Relaxed structures: Cmc21 Mg2PN3(100) on Fm-3m PbS(110)

4 cells of Mg2PN3(100) on 4 of PbS(110), with [01-1] along [1-1-2]; the film is strained by −0.5% and −4.9% in the plane and +2.2% along its normal. The learned potential PET-MAD placed the film on the substrate, for up to three pairs of terminations. DFT then relaxed up to 6 Å on each side of the interface, with the rest of the substrate held and the rest of the film rigid, and the same atoms of each slab alone.

The interface (64 Mg, 96 N, 32 P, 44 Pb and 44 S atoms), relaxed in r2SCAN+rVV10:
280
Lattice="4.2033 5.9444 0 -12.6099 5.9444 0 0 0 56" pbc="T T F"
Pb 0.002 0.223 7.256
S -4.206 2.885 7.331
S -0.003 2.885 7.331
Pb -8.405 6.167 7.256
Pb -4.202 6.167 7.256
Pb 0.002 6.167 7.256
S -8.409 8.829 7.331
S -4.206 8.829 7.331
S -10.508 5.978 9.105
S -6.305 5.978 9.105
S -2.101 5.978 9.105
S 2.102 5.978 9.105
Pb -6.307 3.016 9.173
Pb -2.104 3.016 9.173
Pb 2.099 3.016 9.173
Pb -6.307 8.96 9.173
Pb -0.002 0.081 11.476
S -4.201 2.871 11.504
S 0.002 2.871 11.504
Pb -8.408 6.025 11.476
Pb -4.205 6.025 11.476
Pb -0.002 6.025 11.476
S -8.404 8.815 11.504
S -4.201 8.815 11.504
Pb -6.305 2.972 13.499
Pb -2.102 2.972 13.499
Pb 2.102 2.972 13.499
S -10.508 5.944 13.499
S -6.305 5.944 13.499
S -2.102 5.944 13.499
S 2.102 5.944 13.499
Pb -6.305 8.917 13.499
Pb 0 0 15.6
S -4.203 2.972 15.6
S 0 2.972 15.6
Pb -8.407 5.944 15.6
Pb -4.203 5.944 15.6
Pb 0 5.944 15.6
S -8.407 8.917 15.6
S -4.203 8.917 15.6
Pb -6.305 2.972 17.702
Pb -2.102 2.972 17.702
Pb 2.102 2.972 17.702
S -10.508 5.944 17.702
S -6.305 5.944 17.702
S -2.102 5.944 17.702
S 2.102 5.944 17.702
Pb -6.305 8.917 17.702
Pb 0 0 19.804
S -4.203 2.972 19.804
S 0 2.972 19.804
Pb -8.407 5.944 19.804
Pb -4.203 5.944 19.804
Pb 0 5.944 19.804
S -8.407 8.917 19.804
S -4.203 8.917 19.804
Pb -6.305 2.972 21.905
Pb -2.102 2.972 21.905
Pb 2.102 2.972 21.905
S -10.508 5.944 21.905
S -6.305 5.944 21.905
S -2.102 5.944 21.905
S 2.102 5.944 21.905
Pb -6.305 8.917 21.905
S 0.024 2.89 23.927
Pb -0.005 5.88 23.947
Pb -8.272 6.029 23.94
Pb 4.113 5.951 23.868
S -8.389 8.874 23.924
S -4.148 8.91 23.927
S -4.222 2.935 23.968
Pb -4.219 6.05 23.966
S 1.995 5.871 26.023
Pb -2.102 2.85 26.091
Pb -6.233 3.077 26.092
S -2.054 6.028 26.149
S -6.285 6.219 26.06
Pb -6.336 9.091 26.329
Pb -10.292 8.771 26.555
Pb 0.016 5.852 27.915
S -4.124 3.069 28.043
S -0.012 3.069 28.048
Pb -4.187 5.901 27.982
S -10.314 6.296 27.991
S -4.202 8.731 28.098
S -8.202 9.228 28.355
Pb 3.89 5.982 28.746
Pb -8.069 5.25 29.019
Mg 0.039 2.99 30.569
Mg -3.685 3.787 30.578
Mg -10.197 7.19 30.566
Mg -4.686 8.302 30.588
Mg -7.067 9.937 30.602
N -3.934 6.085 30.837
Mg -0.903 7.224 30.794
N -9.277 4.456 30.852
N -0.534 4.919 30.874
Mg 1.401 5.471 30.854
N -11.907 6.068 30.895
N -3.095 1.613 30.954
N 2.01 3.235 30.964
N -5.65 3.31 30.988
Mg -5.886 5.652 30.977
N -6.565 7.62 31.008
N -0.75 1.925 32.193
N -8.889 6.765 32.155
N -8.171 9.308 32.206
P -0.141 0.372 32.274
P -2.396 2.137 32.309
N -2.528 3.818 32.316
P -1.232 4.879 32.332
P -8.748 5.094 32.264
N 2.742 5.315 32.349
P -3.452 6.607 32.316
P -7.523 7.771 32.277
N -3.593 8.273 32.343
P -9.801 9.576 32.3
P -6.474 3.354 32.368
N -7.126 4.891 32.395
N -1.841 6.413 32.469
N -9.438 4.595 33.644
N -2.995 1.619 33.726
N -0.375 4.683 33.689
N -4.194 6.063 33.653
N -11.97 6.244 33.686
N -6.843 7.688 33.75
N -10.361 9.035 33.722
N -5.683 3.235 33.77
Mg 0.23 2.679 33.906
Mg -3.792 3.974 33.936
Mg -10.042 6.928 33.91
Mg -4.898 8.411 33.927
Mg -7.228 10.122 33.905
Mg 1.497 5.455 33.975
Mg -6.156 5.703 34
Mg -0.8 7.225 34.006
Mg -0.107 0.257 35.629
Mg -1.152 4.693 35.621
Mg -8.765 4.935 35.626
Mg -3.497 6.424 35.626
Mg -2.426 1.98 35.665
Mg -6.434 3.228 35.66
Mg -7.496 7.697 35.669
Mg -9.798 9.395 35.658
N -0.455 2.358 35.891
N -3.058 3.966 35.891
N -6.76 5.331 35.891
N 2.196 5.452 35.891
N -1.506 6.817 35.891
N -9.363 6.939 35.891
N -4.109 8.425 35.891
N -7.811 9.789 35.891
N 1.813 2.658 37.278
P 0.182 2.883 37.279
N -5.195 3.074 37.279
P -3.869 4.09 37.278
N 0.06 4.56 37.279
N -4.492 5.631 37.278
P 1.385 5.576 37.278
P -6.123 5.855 37.279
N -11.499 6.046 37.279
P -10.174 7.062 37.278
N 0.762 7.117 37.278
P -0.869 7.341 37.279
N -6.245 7.532 37.279
P -4.92 8.549 37.278
N -5.543 10.089 37.278
P -7.174 10.313 37.279
N -0.458 2.359 38.665
N -3.056 3.965 38.665
N -6.763 5.332 38.665
N 2.198 5.451 38.665
N -1.508 6.818 38.665
N -9.361 6.937 38.665
N -4.107 8.423 38.665
N -7.813 9.79 38.665
Mg -0.119 0.257 38.917
Mg -2.447 1.98 38.905
Mg -6.424 3.229 38.917
Mg -1.17 4.715 38.917
Mg -8.752 4.952 38.905
Mg -3.498 6.438 38.905
Mg -7.475 7.687 38.917
Mg -9.803 9.41 38.905
Mg 0.18 2.724 40.607
Mg -3.795 3.97 40.595
Mg 1.459 5.457 40.595
Mg -6.125 5.696 40.607
Mg -10.1 6.943 40.595
Mg -0.871 7.182 40.607
Mg -4.846 8.429 40.595
Mg -7.176 10.155 40.607
N -3.082 1.615 40.848
N 2.172 3.102 40.848
N -5.685 3.223 40.847
N -9.387 4.588 40.848
N -0.431 4.71 40.847
N -4.133 6.074 40.848
N -11.99 6.196 40.847
N -6.736 7.682 40.847
P -0.191 0.375 42.235
N -0.814 1.915 42.234
P -2.445 2.14 42.235
P -6.496 3.347 42.235
N -2.567 3.817 42.235
P -1.242 4.833 42.235
N -7.119 4.888 42.234
P -8.75 5.112 42.235
N 2.687 5.303 42.235
N -1.865 6.374 42.234
P -3.496 6.598 42.235
N -8.872 6.789 42.235
P -7.547 7.806 42.235
N -3.618 8.275 42.235
N -8.17 9.346 42.234
P -9.801 9.57 42.235
N -3.085 1.616 43.621
N 2.17 3.102 43.621
N -5.683 3.221 43.621
N -9.39 4.588 43.621
N -0.429 4.707 43.621
N -4.136 6.075 43.621
N -11.988 6.194 43.621
N -6.734 7.68 43.621
Mg 0.18 2.723 43.862
Mg -3.797 3.972 43.874
Mg 1.457 5.458 43.874
Mg -6.125 5.695 43.862
Mg -10.102 6.944 43.874
Mg -0.871 7.181 43.862
Mg -4.848 8.43 43.874
Mg -7.176 10.153 43.862
Mg -0.112 0.256 45.548
Mg -6.417 3.228 45.548
Mg -1.162 4.714 45.548
Mg -7.467 7.687 45.548
Mg -2.45 1.975 45.557
Mg -8.755 4.947 45.557
Mg -3.5 6.434 45.557
Mg -9.805 9.406 45.557
N -0.459 2.354 45.796
N -3.056 3.98 45.802
N -6.764 5.326 45.796
N 2.198 5.466 45.802
N -1.51 6.812 45.796
N -9.361 6.952 45.802
N -4.107 8.438 45.802
N -7.814 9.784 45.796
N 1.805 2.663 47.18
P 0.168 2.875 47.201
N -5.18 3.072 47.181
P -3.852 4.098 47.211
N 0.074 4.558 47.181
N -4.5 5.635 47.18
P 1.402 5.584 47.211
P -6.137 5.847 47.201
N -11.485 6.044 47.181
P -10.157 7.071 47.211
N 0.754 7.121 47.18
P -0.883 7.333 47.201
N -6.231 7.53 47.181
P -4.903 8.557 47.211
N -5.551 10.093 47.18
P -7.188 10.306 47.201
N -0.475 2.372 48.594
N -3.071 4.004 48.621
N -6.78 5.344 48.594
N 2.183 5.49 48.621
N -1.526 6.83 48.594
N -9.376 6.977 48.621
N -4.122 8.463 48.621
N -7.831 9.803 48.594
Mg -0.136 0.274 48.747
Mg -2.453 2.022 48.736
Mg -6.441 3.247 48.747
Mg -1.186 4.733 48.747
Mg -8.758 4.994 48.736
Mg -3.504 6.48 48.736
Mg -7.491 7.705 48.747
Mg -9.809 9.452 48.736

The strained slab of Cmc21 Mg2PN3(100) alone (64 Mg, 96 N and 32 P atoms), relaxed in r2SCAN+rVV10:
192
Lattice="4.2033 5.9444 0 -12.6099 5.9444 0 0 0 32" pbc="T T F"
Mg 0.181 2.762 7.013
Mg -3.806 3.99 7.006
Mg 1.448 5.476 7.006
Mg -6.124 5.734 7.013
Mg -10.111 6.962 7.006
Mg -0.87 7.22 7.013
Mg -4.856 8.448 7.006
Mg -7.175 10.192 7.013
N -3.088 1.631 7.145
N 2.166 3.117 7.146
N -5.698 3.261 7.122
N -9.393 4.603 7.146
N -0.444 4.748 7.122
N -4.139 6.089 7.145
N -12.003 6.234 7.122
N -6.749 7.72 7.122
P -0.173 0.383 8.539
P -2.445 2.134 8.547
P -6.478 3.355 8.539
P -1.224 4.841 8.539
P -8.75 5.107 8.547
P -3.496 6.593 8.547
P -7.529 7.813 8.539
P -9.801 9.565 8.547
N -0.81 1.921 8.571
N -2.549 3.814 8.572
N -7.115 4.894 8.571
N 2.705 5.3 8.572
N -1.861 6.38 8.571
N -8.855 6.787 8.572
N -3.6 8.272 8.572
N -8.166 9.352 8.571
N -3.074 1.61 9.948
N 2.18 3.096 9.948
N -5.68 3.234 9.945
N -9.379 4.582 9.948
N -0.426 4.72 9.945
N -4.125 6.068 9.948
N -11.985 6.206 9.945
N -6.731 7.692 9.945
Mg 0.188 2.715 10.2
Mg -3.784 3.967 10.208
Mg 1.47 5.453 10.208
Mg -6.117 5.687 10.2
Mg -10.089 6.939 10.208
Mg -0.863 7.173 10.2
Mg -4.835 8.425 10.208
Mg -7.168 10.145 10.2
Mg -0.11 0.253 11.882
Mg -2.437 1.969 11.892
Mg -6.415 3.225 11.882
Mg -1.161 4.711 11.882
Mg -8.742 4.942 11.892
Mg -3.488 6.428 11.892
Mg -7.466 7.683 11.882
Mg -9.793 9.4 11.892
N -0.448 2.359 12.137
N -3.05 3.967 12.136
N -6.753 5.331 12.137
N 2.204 5.453 12.136
N -1.499 6.817 12.137
N -9.355 6.939 12.136
N -4.101 8.425 12.136
N -7.804 9.79 12.137
N 1.821 2.659 13.524
P 0.19 2.884 13.524
N -5.187 3.074 13.524
P -3.862 4.091 13.524
N 0.067 4.56 13.524
N -4.484 5.631 13.524
P 1.392 5.577 13.524
P -6.115 5.856 13.524
N -11.492 6.046 13.524
P -10.167 7.063 13.524
N 0.77 7.117 13.524
P -0.861 7.342 13.524
N -6.238 7.532 13.524
P -4.913 8.549 13.524
N -5.535 10.09 13.524
P -7.166 10.314 13.524
N -0.45 2.36 14.911
N -3.048 3.965 14.91
N -6.755 5.332 14.911
N 2.206 5.451 14.91
N -1.501 6.818 14.911
N -9.353 6.937 14.91
N -4.099 8.423 14.91
N -7.806 9.791 14.911
Mg -0.111 0.257 15.163
Mg -2.44 1.98 15.151
Mg -6.416 3.229 15.163
Mg -1.162 4.716 15.163
Mg -8.745 4.952 15.151
Mg -3.49 6.439 15.151
Mg -7.467 7.688 15.163
Mg -9.795 9.411 15.151
Mg -3.787 3.971 16.841
Mg 1.467 5.457 16.841
Mg -10.092 6.943 16.841
Mg -4.838 8.429 16.841
Mg 0.187 2.725 16.853
Mg -6.118 5.697 16.853
Mg -0.864 7.183 16.853
Mg -7.168 10.155 16.853
N -3.075 1.616 17.093
N 2.179 3.102 17.093
N -5.678 3.224 17.093
N -9.38 4.588 17.093
N -0.423 4.71 17.093
N -4.126 6.074 17.093
N -11.983 6.196 17.093
N -6.728 7.682 17.093
P -0.184 0.376 18.48
N -0.807 1.916 18.48
P -2.438 2.141 18.481
P -6.489 3.348 18.48
N -2.56 3.817 18.481
P -1.235 4.834 18.48
N -7.112 4.888 18.48
P -8.742 5.113 18.481
N 2.694 5.303 18.481
N -1.857 6.374 18.48
P -3.488 6.599 18.481
N -8.865 6.789 18.481
P -7.54 7.806 18.48
N -3.611 8.275 18.481
N -8.162 9.347 18.48
P -9.793 9.571 18.481
N -3.077 1.617 19.867
N 2.177 3.103 19.867
N -5.675 3.222 19.866
N -9.382 4.589 19.867
N -0.421 4.708 19.866
N -4.128 6.075 19.867
N -11.98 6.194 19.866
N -6.726 7.68 19.866
Mg 0.188 2.723 20.107
Mg -3.789 3.973 20.119
Mg 1.465 5.459 20.119
Mg -6.117 5.696 20.107
Mg -10.094 6.945 20.119
Mg -0.863 7.182 20.107
Mg -4.84 8.431 20.119
Mg -7.168 10.154 20.107
Mg -0.104 0.257 21.794
Mg -2.442 1.976 21.802
Mg -6.409 3.229 21.794
Mg -1.155 4.715 21.794
Mg -8.747 4.948 21.802
Mg -3.493 6.434 21.802
Mg -7.46 7.687 21.794
Mg -9.798 9.406 21.802
N -0.451 2.354 22.042
N -3.048 3.981 22.048
N -6.756 5.327 22.042
N 2.206 5.467 22.048
N -1.502 6.812 22.042
N -9.353 6.953 22.048
N -4.099 8.439 22.048
N -7.807 9.785 22.042
N 1.813 2.663 23.426
P 0.176 2.876 23.446
N -5.172 3.073 23.427
N 0.082 4.559 23.427
N -4.492 5.635 23.426
P -6.129 5.848 23.446
N -11.477 6.045 23.427
N 0.762 7.122 23.426
P -0.875 7.334 23.446
N -6.223 7.531 23.427
N -5.543 10.094 23.426
P -7.18 10.306 23.446
P -3.844 4.099 23.456
P 1.41 5.585 23.456
P -10.149 7.071 23.456
P -4.895 8.557 23.456
N -0.468 2.373 24.84
N -6.772 5.345 24.84
N -1.518 6.831 24.84
N -7.823 9.803 24.84
N -3.063 4.005 24.866
N 2.191 5.491 24.866
N -9.368 6.977 24.866
N -4.114 8.463 24.866
Mg -0.128 0.275 24.993
Mg -2.445 2.023 24.981
Mg -6.433 3.247 24.993
Mg -1.179 4.733 24.993
Mg -8.75 4.995 24.981
Mg -3.496 6.481 24.981
Mg -7.484 7.706 24.993
Mg -9.801 9.453 24.981
